Relaxed structures from a DFT study of P substituting for Si at the Σ5 (310)[001] symmetric tilt grain boundary in fluorite NiSi2

They can include metastable forms and reference structures, such as a clean host or a free molecule. Learned potentials proposed many of the starting structures, and made any amorphous part.

A periodic cell (Ni56PSi111), relaxed in r2SCAN with the first 26 atoms held:
168
Lattice="5.3861 8.5162 0 -5.3861 8.5162 0 0 0 24.5604" pbc="T T T"
Ni -2.555 5.174 0.981
Ni 2.831 5.174 0.981
Si -3.897 9 1.099
Si 1.489 9.001 1.099
Si -1.43 9.138 1.162
Si 3.956 9.138 1.162
Ni 0.074 2.162 1.95
Ni 0.074 10.678 1.95
Ni -0.148 6.167 22.592
Ni -0.148 14.683 22.592
Si -3.992 10.443 22.722
Si 1.394 10.443 22.722
Si -1.388 10.543 22.737
Si 3.998 10.544 22.737
Si -1.474 4.523 23.595
Si -1.474 13.039 23.595
Si 1.407 4.787 23.678
Ni -2.56 8.873 23.684
Ni 2.826 8.874 23.684
Si 1.407 13.303 23.678
Ni -4.142 7.049 24.383
Si -1.248 7.027 24.362
Ni 1.244 7.049 24.383
Si 4.138 7.027 24.362
Si 0.133 2.947 24.469
Si 0.133 11.463 24.469
Si -3.951 6.646 2.029
Si 1.435 6.646 2.029
Si -1.296 6.661 2.139
Si 4.09 6.661 2.139
Si -1.291 3.99 2.63
Si 1.469 3.995 2.636
Si -1.291 12.507 2.63
Si 1.47 12.512 2.637
Ni -2.605 8.31 3.02
Ni 2.78 8.312 3.021
Ni 0.087 5.715 3.651
Si -3.972 10.013 3.686
Si -1.244 10.017 3.715
Si 1.414 10.014 3.687
Si 4.142 10.017 3.715
Ni 0.088 14.233 3.65
Ni -2.61 11.721 4.498
Ni 2.777 11.722 4.5
Si -3.977 7.411 4.583
Si -1.241 7.43 4.623
Si 1.407 7.412 4.582
Si 4.145 7.43 4.622
Si -1.268 4.872 5.322
Si 1.435 4.869 5.319
Si -1.27 13.388 5.318
Si 1.436 13.387 5.319
Ni 0.102 0.615 5.428
Ni 0.1 9.132 5.43
Si -1.272 2.312 6.202
Si 1.461 2.312 6.206
Si -1.275 10.828 6.202
Si 1.461 10.828 6.205
Ni -2.619 6.553 6.263
Ni 2.764 6.552 6.26
Ni 0.086 4.01 6.996
Ni 0.084 12.527 6.992
Si -3.958 8.26 7.108
Si -1.26 8.262 7.105
Si 1.428 8.259 7.108
Si 4.127 8.258 7.099
Si -1.258 5.674 7.91
Si 1.405 5.686 7.91
Ni -2.581 9.945 7.92
Ni 2.81 9.941 7.916
Si -1.263 14.191 7.907
Si 1.408 14.196 7.909
Si -1.241 3.148 8.715
Si 1.446 3.146 8.691
Si -1.25 11.674 8.71
Si 1.449 11.66 8.682
Ni 0.049 7.386 8.768
Ni 0.048 15.896 8.762
Ni -2.603 4.8 9.553
Ni 2.775 4.812 9.555
Si -3.964 9.079 9.591
Si 1.419 9.091 9.588
Si -1.301 9.12 9.793
Si 4.085 9.118 9.79
Ni 0.152 2.333 10.319
Ni 0.149 10.864 10.306
Si -3.984 6.482 10.442
Si -1.383 6.579 10.431
Si 3.998 6.59 10.431
Si 1.395 6.488 10.455
Si 1.479 3.985 11.311
Si 1.479 12.507 11.309
Si -1.4 3.72 11.402
Ni -2.808 8.152 11.385
Ni 2.553 8.18 11.388
Si -1.398 12.25 11.393
Si -4.104 10 12.077
Ni -1.249 9.984 12.097
Si 1.211 10.006 12.094
Ni 4.146 9.974 12.125
Si -0.121 5.565 12.184
Si -0.113 14.094 12.176
Ni -2.821 11.852 13.255
Ni 2.556 11.872 13.264
Si -3.917 7.88 13.434
Si 1.424 7.909 13.44
Si -1.479 8.028 13.377
P 3.812 8.088 13.386
Ni -0.051 6.354 14.224
Ni -0.112 14.918 14.213
Si -1.426 10.386 14.308
Si 3.955 10.418 14.321
Si -4.084 10.364 14.414
Si 1.303 10.39 14.427
Si -1.46 4.533 14.919
Si 1.3 4.519 14.908
Si -1.469 13.046 14.906
Si 1.273 13.062 14.907
Ni -2.764 8.724 15.305
Ni 2.626 8.73 15.296
Ni -0.073 2.794 15.934
Ni -0.084 11.324 15.932
Si -4.153 7.031 15.988
Si -1.397 7.022 15.964
Si 1.26 7.012 15.994
Si 3.977 7.015 16.022
Ni -2.781 5.324 16.768
Ni 2.612 5.303 16.79
Si -4.132 9.599 16.909
Si -1.398 9.622 16.866
Si 1.251 9.605 16.899
Si 3.995 9.619 16.871
Si -1.436 3.649 17.591
Si 1.279 3.635 17.608
Si -1.43 12.157 17.607
Si 1.277 12.162 17.602
Ni -0.085 7.902 17.706
Ni -0.09 16.418 17.732
Si -1.455 6.206 18.482
Si 1.28 6.201 18.489
Ni 2.628 10.475 18.538
Si -1.454 14.713 18.501
Si 1.284 14.72 18.489
Ni -2.755 10.471 18.551
Ni -0.085 4.5 19.268
Ni -0.075 13.016 19.276
Si -4.115 8.768 19.398
Si -1.414 8.767 19.393
Si 1.269 8.768 19.388
Si 3.965 8.773 19.403
Si -1.401 2.827 20.193
Si 1.267 2.838 20.191
Ni -2.795 7.083 20.207
Ni 2.584 7.083 20.207
Si -1.397 11.344 20.197
Si 1.271 11.351 20.19
Si -1.439 5.363 20.967
Si 1.246 5.355 20.992
Si -1.439 13.879 20.97
Si 1.252 13.873 20.994
Ni -0.04 1.132 21.058
Ni -0.037 9.645 21.054
Ni -2.774 12.22 21.837
Ni 2.613 12.219 21.837
Si -1.414 7.945 21.878
Si 3.97 7.945 21.878
Si -4.076 7.908 22.083
Si 1.31 7.908 22.085

A periodic cell (Ni56PSi111), relaxed in r2SCAN with the first 26 atoms held:
168
Lattice="5.3861 8.5162 0 -5.3861 8.5162 0 0 0 24.5604" pbc="T T T"
Ni -2.555 5.174 0.981
Ni 2.831 5.174 0.981
Si -3.897 9 1.099
Si 1.489 9.001 1.099
Si -1.43 9.138 1.162
Si 3.956 9.138 1.162
Ni 0.074 2.162 1.95
Ni 0.074 10.678 1.95
Ni -0.148 6.167 22.592
Ni -0.148 14.683 22.592
Si -3.992 10.443 22.722
Si 1.394 10.443 22.722
Si -1.388 10.543 22.737
Si 3.998 10.544 22.737
Si -1.474 4.523 23.595
Si -1.474 13.039 23.595
Si 1.407 4.787 23.678
Ni -2.56 8.873 23.684
Ni 2.826 8.874 23.684
Si 1.407 13.303 23.678
Ni -4.142 7.049 24.383
Si -1.248 7.027 24.362
Ni 1.244 7.049 24.383
Si 4.138 7.027 24.362
Si 0.133 2.947 24.469
Si 0.133 11.463 24.469
Si -3.951 6.649 2.029
Si 1.436 6.648 2.03
Si -1.298 6.663 2.141
Si 4.088 6.664 2.139
Si -1.288 3.993 2.63
Si 1.47 3.998 2.638
Si -1.289 12.51 2.63
Si 1.47 12.515 2.639
Ni -2.606 8.315 3.021
Ni 2.781 8.311 3.026
Ni 0.087 14.24 3.649
Ni 0.089 5.721 3.652
Si -3.973 10.018 3.689
Si -1.242 10.02 3.715
Si 1.417 10.018 3.689
Si 4.142 10.022 3.714
Ni -2.607 11.726 4.5
Ni 2.784 11.728 4.502
Si -3.98 7.421 4.584
Si -1.238 7.437 4.624
Si 1.411 7.413 4.592
Si 4.143 7.433 4.633
Si -1.264 4.881 5.325
Si 1.439 4.877 5.321
Si -1.269 13.398 5.319
Si 1.44 13.395 5.314
Ni 0.095 0.626 5.434
Ni 0.105 9.138 5.433
Si -1.274 2.324 6.212
Si 1.463 2.32 6.207
Si -1.269 10.835 6.198
Si 1.463 10.838 6.207
Ni -2.62 6.562 6.263
Ni 2.764 6.554 6.285
Ni 0.097 4.025 7.002
Ni 0.093 12.542 6.981
Si -3.959 8.269 7.108
Si -1.254 8.265 7.106
Si 1.428 8.271 7.118
Si 4.117 8.279 7.109
Si -1.254 5.691 7.908
Si 1.417 5.686 7.943
Ni -2.576 9.946 7.917
Ni 2.795 9.963 7.936
Si -1.256 14.192 7.93
Si 1.408 14.215 7.91
Si 1.453 3.146 8.692
Si -1.243 3.171 8.712
Si -1.234 11.671 8.674
Si 1.438 11.688 8.698
Ni 0.054 7.396 8.78
Ni 0.043 15.918 8.765
Ni -2.599 4.826 9.553
Ni 2.796 4.787 9.597
Si -3.963 9.096 9.59
Si 1.402 9.114 9.607
Si -1.305 9.133 9.8
Si 4.071 9.137 9.798
Ni 0.148 2.348 10.311
Ni 0.133 10.901 10.332
Si -3.987 6.5 10.435
Si -1.388 6.603 10.44
Si 3.993 6.636 10.435
Si 1.396 6.487 10.468
Si 1.443 3.981 11.337
Si 1.517 12.527 11.321
Si -1.391 3.738 11.399
Ni -2.828 8.168 11.4
Ni 2.546 8.18 11.402
P -1.475 12.222 11.456
Si -4.184 9.977 12.098
Ni -1.28 10.034 12.103
Si 1.267 10.025 12.083
Ni 4.131 9.99 12.099
Si -0.134 5.593 12.194
Si -0.185 14.028 12.153
Ni -2.849 11.855 13.287
Ni 2.583 11.862 13.27
Si -3.958 7.864 13.433
Si 1.431 7.905 13.447
Si -1.488 8.048 13.371
Si 3.893 8.028 13.378
Ni -0.072 6.368 14.233
Ni -0.088 14.839 14.2
Si -1.444 10.377 14.33
Si 3.961 10.379 14.315
Si -4.095 10.353 14.428
Si 1.306 10.373 14.422
Si -1.459 4.52 14.921
Si 1.285 4.527 14.921
Si -1.472 13.022 14.932
Si 1.296 13.03 14.908
Ni -2.786 8.7 15.299
Ni 2.616 8.722 15.306
Ni -0.081 2.794 15.938
Ni -0.086 11.299 15.936
Si -4.151 6.992 15.983
Si -1.413 7.01 15.976
Si 1.25 7.015 15.999
Si 3.978 7.008 15.959
Ni -2.778 5.3 16.78
Ni 2.613 5.307 16.783
Si -4.141 9.592 16.908
Si -1.409 9.602 16.866
Si 1.246 9.593 16.91
Si 3.984 9.615 16.871
Si -1.434 3.637 17.605
Si 1.277 3.634 17.606
Si 1.273 12.146 17.604
Si -1.432 12.153 17.604
Ni -0.097 7.89 17.716
Ni -0.097 16.404 17.706
Si -1.459 6.193 18.49
Si 1.279 6.197 18.489
Ni -2.759 10.468 18.545
Si -1.457 14.711 18.491
Si 1.278 14.712 18.486
Ni 2.627 10.468 18.55
Ni -0.08 4.495 19.273
Ni -0.08 13.01 19.274
Si -4.122 8.759 19.386
Si -1.421 8.764 19.398
Si 1.265 8.762 19.391
Si 3.966 8.762 19.393
Si -1.401 2.824 20.197
Si 1.269 2.833 20.192
Ni -2.803 7.079 20.205
Ni 2.584 7.079 20.207
Si -1.401 11.338 20.196
Si 1.268 11.35 20.195
Si -1.44 5.362 20.968
Si 1.248 5.353 20.994
Si -1.44 13.877 20.968
Si 1.247 13.869 20.994
Ni -0.04 1.126 21.052
Ni -0.04 9.643 21.056
Ni -2.773 12.218 21.837
Ni 2.613 12.219 21.839
Si -1.418 7.943 21.877
Si 3.969 7.943 21.877
Si -4.076 7.907 22.084
Si 1.309 7.908 22.085

A periodic cell (Ni56PSi111), relaxed in r2SCAN with the first 26 atoms held:
168
Lattice="5.3861 8.5162 0 -5.3861 8.5162 0 0 0 24.5604" pbc="T T T"
Ni -2.555 5.174 0.981
Ni 2.831 5.174 0.981
Si -3.897 9 1.099
Si 1.489 9.001 1.099
Si -1.43 9.138 1.162
Si 3.956 9.138 1.162
Ni 0.074 2.162 1.95
Ni 0.074 10.678 1.95
Ni -0.148 6.167 22.592
Ni -0.148 14.683 22.592
Si -3.992 10.443 22.722
Si 1.394 10.443 22.722
Si -1.388 10.543 22.737
Si 3.998 10.544 22.737
Si -1.474 4.523 23.595
Si -1.474 13.039 23.595
Si 1.407 4.787 23.678
Ni -2.56 8.873 23.684
Ni 2.826 8.874 23.684
Si 1.407 13.303 23.678
Ni -4.142 7.049 24.383
Si -1.248 7.027 24.362
Ni 1.244 7.049 24.383
Si 4.138 7.027 24.362
Si 0.133 2.947 24.469
Si 0.133 11.463 24.469
Si -3.95 6.646 2.029
Si 1.432 6.641 2.034
Si -1.292 6.654 2.143
Si 4.09 6.659 2.138
Si -1.291 3.987 2.633
Si 1.47 3.993 2.64
Si -1.293 12.504 2.631
Si 1.473 12.509 2.64
Ni -2.6 8.308 3.022
Ni 2.78 8.308 3.021
Ni 0.086 14.229 3.648
Ni 0.086 5.705 3.668
Si -3.971 10.01 3.69
Si -1.241 10.015 3.719
Si 1.415 10.01 3.69
Si 4.146 10.011 3.719
Ni -2.612 11.72 4.502
Ni 2.784 11.715 4.505
Si -3.974 7.403 4.582
Si -1.238 7.427 4.63
Si 1.408 7.408 4.585
Si 4.144 7.424 4.624
Si -1.263 4.857 5.346
Si 1.431 4.857 5.344
Si -1.269 13.387 5.32
Si 1.439 13.382 5.313
Ni 0.106 0.605 5.432
Ni 0.106 9.129 5.44
Si -1.267 2.302 6.212
Si -3.923 10.82 6.215
Si -1.273 10.826 6.201
Si 1.471 10.823 6.215
Ni -2.62 6.544 6.264
Ni 2.76 6.551 6.265
Ni 0.088 3.984 7.04
Ni 0.091 12.525 6.987
Si -3.955 8.25 7.11
Si -1.258 8.25 7.108
Si 1.43 8.256 7.12
Si 4.129 8.251 7.105
Si -1.259 5.667 7.917
Si 1.411 5.672 7.923
Ni -2.574 9.937 7.917
Ni 2.823 9.941 7.937
Si -1.262 14.181 7.906
Si 1.413 14.19 7.916
Si 1.448 3.112 8.747
Si -1.232 11.659 8.703
Si 1.462 11.668 8.678
Si -1.229 3.135 8.775
Ni 0.044 7.372 8.775
Ni 0.046 15.885 8.771
Ni -2.599 4.812 9.571
Ni 2.789 4.786 9.551
Si -3.957 9.075 9.571
Si 1.419 9.062 9.593
Si -1.297 9.134 9.808
Si 4.071 9.089 9.79
Ni 0.18 10.861 10.301
Ni 0.171 2.292 10.41
Si -1.391 6.61 10.447
Si 4 6.554 10.441
Si 1.39 6.437 10.455
Si -3.983 6.495 10.46
Si 1.461 12.522 11.315
Si -1.409 3.729 11.411
Si 1.517 3.967 11.373
Ni 2.551 8.105 11.394
Ni -2.825 8.204 11.383
Si -1.367 12.24 11.374
Ni 4.067 9.917 12.121
Ni -1.123 9.97 12.124
Si 1.335 10.009 12.053
Si -0.146 5.573 12.182
Si -0.116 14.101 12.201
P -4.506 9.68 12.255
Ni 2.55 11.847 13.251
Ni -2.632 12.118 13.332
Si -3.897 7.78 13.443
Si 1.409 7.891 13.433
Si 3.867 7.975 13.392
Si -1.485 8.057 13.368
Ni -0.094 6.362 14.228
Si -1.42 10.445 14.29
Si 3.92 10.396 14.328
Si -3.963 10.54 14.288
Ni -0.038 14.869 14.251
Si 1.277 10.363 14.404
Si -1.469 4.531 14.898
Si 1.334 4.585 14.907
Si 1.304 13.038 14.92
Si -1.393 13.09 15.005
Ni 2.598 8.718 15.301
Ni -2.782 8.787 15.256
Ni -0.053 2.811 15.866
Si 1.233 7.024 16.001
Si 3.988 7.037 15.976
Si -4.12 7.07 16.001
Si -1.422 7.063 15.96
Ni -0.062 11.316 15.952
Ni -2.771 5.337 16.769
Ni 2.619 5.341 16.805
Si 3.998 9.638 16.841
Si -4.141 9.629 16.861
Si -1.406 9.632 16.852
Si 1.249 9.606 16.911
Si -1.411 3.661 17.565
Si 1.276 3.65 17.578
Si -1.428 12.172 17.603
Si 1.293 12.172 17.609
Ni -0.107 7.909 17.714
Ni -0.091 16.435 17.707
Si -1.455 6.207 18.488
Si 1.275 6.218 18.495
Si 3.936 6.224 18.505
Ni -2.763 10.487 18.531
Ni 2.651 10.492 18.531
Si 1.28 14.731 18.482
Ni -0.076 4.501 19.261
Ni -0.077 13.028 19.272
Si -4.115 8.782 19.378
Si -1.428 8.781 19.391
Si 1.271 8.782 19.378
Si 3.97 8.78 19.395
Si -1.392 2.832 20.194
Si 1.269 2.84 20.187
Ni -2.804 7.09 20.203
Ni 2.582 7.099 20.213
Si -1.4 11.351 20.189
Si 1.276 11.361 20.183
Si -1.439 5.367 20.961
Si 1.249 5.361 20.988
Ni -0.037 9.654 21.046
Si -1.443 13.887 20.967
Si 1.252 13.877 20.995
Ni -0.034 1.13 21.056
Ni -2.774 12.222 21.835
Ni 2.615 12.221 21.836
Si -1.413 7.95 21.874
Si 3.973 7.95 21.879
Si -4.076 7.91 22.084
Si 1.309 7.913 22.087

A periodic cell (Ni56PSi111), relaxed in r2SCAN with the first 26 atoms held:
168
Lattice="5.3861 8.5162 0 -5.3861 8.5162 0 0 0 24.5604" pbc="T T T"
Ni -2.555 5.174 0.981
Ni 2.831 5.174 0.981
Si -3.897 9 1.099
Si 1.489 9.001 1.099
Si -1.43 9.138 1.162
Si 3.956 9.138 1.162
Ni 0.074 2.162 1.95
Ni 0.074 10.678 1.95
Ni -0.148 6.167 22.592
Ni -0.148 14.683 22.592
Si -3.992 10.443 22.722
Si 1.394 10.443 22.722
Si -1.388 10.543 22.737
Si 3.998 10.544 22.737
Si -1.474 4.523 23.595
Si -1.474 13.039 23.595
Si 1.407 4.787 23.678
Ni -2.56 8.873 23.684
Ni 2.826 8.874 23.684
Si 1.407 13.303 23.678
Ni -4.142 7.049 24.383
Si -1.248 7.027 24.362
Ni 1.244 7.049 24.383
Si 4.138 7.027 24.362
Si 0.133 2.947 24.469
Si 0.133 11.463 24.469
Si -3.952 6.647 2.031
Si 1.434 6.649 2.029
Si -1.298 6.665 2.139
Si 4.087 6.664 2.14
Si -1.293 3.994 2.634
Si 1.467 4.001 2.637
Si -1.292 12.509 2.63
Si 1.465 12.515 2.638
Ni -2.605 8.315 3.022
Ni 2.78 8.311 3.025
Ni 0.085 5.726 3.651
Si -3.974 10.016 3.687
Si -1.245 10.024 3.715
Si 1.414 10.019 3.686
Si 4.135 10.025 3.716
Ni 0.083 14.237 3.652
Ni -2.613 11.728 4.499
Ni 2.766 11.729 4.503
Si -3.984 7.42 4.582
Si -1.24 7.44 4.627
Si 1.408 7.418 4.591
Si 4.14 7.431 4.633
Si -1.28 4.884 5.317
Si 1.432 4.88 5.318
Si -1.277 13.399 5.325
Si 1.425 13.396 5.326
Ni 0.096 0.624 5.429
Ni 0.107 9.148 5.431
Si -1.277 2.323 6.202
Si 1.453 2.323 6.2
Si -1.274 10.841 6.202
Si 1.457 10.846 6.22
Ni -2.631 6.563 6.262
Ni 2.759 6.556 6.284
Ni 0.072 4.028 6.981
Ni 0.068 12.551 7.009
Si -3.966 8.27 7.112
Si -1.266 8.274 7.095
Si 1.431 8.279 7.114
Si 4.123 8.275 7.108
Si -1.271 5.69 7.908
Si 1.391 5.691 7.93
Ni -2.58 9.951 7.911
Ni 2.82 9.964 7.933
Si -1.278 14.207 7.944
Si 1.397 14.222 7.92
Si 1.446 3.153 8.642
Si -1.232 3.177 8.731
Si -1.255 11.679 8.724
Si 1.443 11.675 8.687
Ni 0.034 7.407 8.757
Ni 0.038 15.931 8.782
Ni -2.619 4.819 9.557
Ni 2.75 4.806 9.598
Si -3.951 9.107 9.604
Si 1.431 9.094 9.594
Si -1.305 9.124 9.793
Si 4.101 9.164 9.816
Ni 0.202 2.398 10.336
Ni 0.157 10.857 10.309
Si -1.387 6.59 10.431
Si 1.386 6.556 10.443
Si 3.997 6.603 10.444
Si -4.005 6.493 10.456
Si 1.47 12.508 11.319
Si -1.435 3.743 11.411
P 1.536 3.994 11.378
Ni -2.814 8.148 11.401
Ni 2.588 8.187 11.405
Si -1.371 12.219 11.406
Si -4.152 9.953 12.102
Ni -1.234 9.969 12.102
Si 1.249 10.005 12.088
Ni 4.173 10.002 12.102
Si -0.076 5.545 12.157
Si -0.134 14.084 12.192
Ni 2.554 11.848 13.268
Ni -2.793 11.852 13.277
Si -3.927 7.862 13.448
Si 1.455 7.888 13.443
Si -1.464 8.004 13.369
Si 3.917 8.037 13.38
Ni -0.041 6.324 14.211
Ni -0.062 14.864 14.233
Si -1.408 10.366 14.311
Si 3.962 10.384 14.315
Si -4.063 10.363 14.423
Si 1.306 10.356 14.427
Si -1.456 4.507 14.912
Si 1.314 4.507 14.934
Si -1.449 13.028 14.926
Si 1.301 13.031 14.918
Ni -2.753 8.707 15.301
Ni 2.623 8.716 15.306
Ni -0.069 2.78 15.936
Ni -0.075 11.302 15.94
Si -4.126 7.008 15.998
Si -1.386 7 15.96
Si 1.261 7.003 15.993
Si 3.986 7.01 15.973
Ni -2.759 5.302 16.778
Ni 2.624 5.302 16.788
Si -4.126 9.585 16.906
Si -1.393 9.607 16.87
Si 1.257 9.592 16.91
Si 3.994 9.609 16.87
Si -1.421 3.634 17.601
Si 1.284 3.631 17.606
Si -1.423 12.15 17.606
Si 1.286 12.15 17.604
Ni -0.085 7.886 17.71
Ni -0.087 16.403 17.716
Si -1.448 6.193 18.49
Si 1.288 6.194 18.49
Ni -2.753 10.466 18.547
Ni 2.636 10.469 18.549
Si -1.448 14.71 18.494
Si 1.29 14.709 18.486
Ni -0.073 4.493 19.274
Ni -0.071 13.01 19.274
Si -4.115 8.761 19.391
Si -1.414 8.76 19.393
Si 1.271 8.761 19.389
Si 3.972 8.762 19.396
Si -1.395 2.823 20.197
Si 1.273 2.831 20.193
Ni -2.797 7.078 20.206
Ni 2.589 7.079 20.208
Si -1.396 11.339 20.196
Si 1.274 11.348 20.194
Si -1.436 5.36 20.967
Si 1.251 5.353 20.995
Si -1.435 13.876 20.967
Si 1.252 13.869 20.996
Ni -0.037 1.126 21.055
Ni -0.037 9.641 21.053
Ni -2.77 12.218 21.837
Ni 2.616 12.218 21.838
Si -1.415 7.944 21.877
Si 3.971 7.944 21.879
Si -4.074 7.906 22.084
Si 1.311 7.906 22.085

A periodic cell (Ni56PSi111), relaxed in r2SCAN with the first 26 atoms held:
168
Lattice="5.3861 8.5162 0 -5.3861 8.5162 0 0 0 24.5604" pbc="T T T"
Ni -2.555 5.174 0.981
Ni 2.831 5.174 0.981
Si -3.897 9 1.099
Si 1.489 9.001 1.099
Si -1.43 9.138 1.162
Si 3.956 9.138 1.162
Ni 0.074 2.162 1.95
Ni 0.074 10.678 1.95
Ni -0.148 6.167 22.592
Ni -0.148 14.683 22.592
Si -3.992 10.443 22.722
Si 1.394 10.443 22.722
Si -1.388 10.543 22.737
Si 3.998 10.544 22.737
Si -1.474 4.523 23.595
Si -1.474 13.039 23.595
Si 1.407 4.787 23.678
Ni -2.56 8.873 23.684
Ni 2.826 8.874 23.684
Si 1.407 13.303 23.678
Ni -4.142 7.049 24.383
Si -1.248 7.027 24.362
Ni 1.244 7.049 24.383
Si 4.138 7.027 24.362
Si 0.133 2.947 24.469
Si 0.133 11.463 24.469
Si -3.954 6.644 2.029
Si 1.433 6.645 2.029
Si -1.298 6.661 2.138
Si 4.088 6.661 2.139
Si -1.294 3.989 2.63
Si 1.468 3.996 2.637
Si -1.294 12.505 2.631
Si 1.468 12.511 2.637
Ni -2.609 8.31 3.019
Ni 2.779 8.31 3.021
Ni 0.084 5.715 3.649
Si -3.976 10.01 3.689
Si -1.247 10.017 3.713
Si 1.411 10.011 3.687
Si 4.14 10.017 3.715
Ni 0.083 14.23 3.651
Ni -2.614 11.719 4.5
Ni 2.772 11.719 4.5
Si -3.983 7.411 4.58
Si -1.246 7.428 4.622
Si 1.404 7.41 4.582
Si 4.141 7.427 4.625
Si -1.274 4.871 5.319
Si 1.429 4.867 5.318
Si -1.275 13.386 5.321
Si 1.429 13.382 5.32
Ni 0.096 0.613 5.432
Ni 0.095 9.13 5.427
Si -1.279 2.309 6.202
Si 1.456 2.31 6.208
Si -1.28 10.823 6.203
Si 1.455 10.825 6.207
Ni -2.629 6.55 6.257
Ni 2.758 6.549 6.261
Ni 0.079 4.009 6.993
Ni 0.077 12.521 6.995
Si -3.964 8.255 7.11
Si -1.27 8.258 7.098
Si 1.42 8.257 7.107
Si 4.119 8.256 7.105
Si -1.271 5.671 7.905
Si 1.399 5.682 7.911
Ni -2.585 9.939 7.922
Ni 2.799 9.939 7.918
Si -1.269 14.185 7.908
Si 1.399 14.195 7.907
Si -1.252 3.147 8.71
Si 1.442 3.142 8.685
Si -1.252 11.665 8.715
Si 1.439 11.654 8.69
Ni 0.035 7.383 8.759
Ni 0.041 15.892 8.765
Ni -2.618 4.799 9.548
Ni 2.77 4.803 9.554
Si -3.972 9.075 9.593
Si 1.409 9.083 9.592
Si -1.308 9.115 9.799
Si 4.082 9.116 9.787
Ni 0.146 2.336 10.308
Ni 0.146 10.858 10.319
Si -4.001 6.473 10.449
Si 1.393 6.49 10.438
Si -1.4 6.577 10.423
Si 4 6.573 10.437
Si 1.473 3.981 11.311
Si 1.489 12.488 11.319
Si -1.393 3.73 11.386
Ni -2.826 8.149 11.389
Ni 2.58 8.174 11.364
Si -1.405 12.237 11.4
Si -4.143 9.987 12.08
Ni -1.216 9.951 12.113
Si 1.198 9.957 12.122
Ni 4.154 9.972 12.111
Si -0.127 5.581 12.171
Si -0.121 14.072 12.185
Ni -2.825 11.834 13.248
Ni 2.614 11.904 13.272
Si -3.929 7.879 13.444
Si -1.489 8.006 13.371
Si 3.913 8.017 13.372
P 1.568 7.877 13.452
Ni 0.01 6.382 14.211
Ni -0.073 14.868 14.227
Si -1.419 10.379 14.307
Si 3.983 10.401 14.308
Si -4.078 10.354 14.419
Si 1.328 10.453 14.43
Si -1.413 4.535 14.918
Si 1.32 4.52 14.902
Si -1.463 13.032 14.912
Si 1.312 13.054 14.913
Ni -2.761 8.716 15.306
Ni 2.611 8.757 15.299
Ni -0.058 2.797 15.938
Ni -0.089 11.323 15.938
Si -4.135 7.019 15.997
Si -1.366 7.031 15.952
Si 1.265 7.034 16.035
Si 3.987 7.034 15.973
Ni -2.746 5.325 16.765
Ni 2.623 5.321 16.782
Si -4.124 9.599 16.909
Si -1.397 9.622 16.869
Si 1.239 9.61 16.902
Si 3.997 9.624 16.862
Si -1.419 3.646 17.597
Si 1.289 3.647 17.606
Si -1.427 12.168 17.606
Si 1.29 12.169 17.593
Ni -0.091 7.906 17.729
Ni -0.089 16.418 17.716
Si -1.448 6.206 18.492
Si 1.285 6.205 18.493
Ni -2.751 10.48 18.549
Ni 2.632 10.478 18.534
Si -1.447 14.72 18.494
Si 1.294 14.723 18.481
Ni -0.074 4.502 19.274
Ni -0.064 13.021 19.27
Si -4.116 8.772 19.39
Si -1.418 8.773 19.401
Si 1.274 8.773 19.394
Si 3.968 8.771 19.395
Si -1.397 2.829 20.192
Si 1.271 2.839 20.193
Ni -2.801 7.087 20.208
Ni 2.588 7.084 20.208
Si -1.39 11.348 20.195
Si 1.275 11.353 20.189
Si -1.438 5.365 20.966
Si 1.252 5.356 20.997
Si -1.434 13.881 20.965
Si 1.254 13.875 20.996
Ni -0.039 1.131 21.054
Ni -0.035 9.648 21.057
Ni -2.768 12.22 21.836
Ni 2.616 12.219 21.836
Si -1.413 7.947 21.877
Si 3.972 7.947 21.878
Si -4.076 7.908 22.084
Si 1.311 7.909 22.085
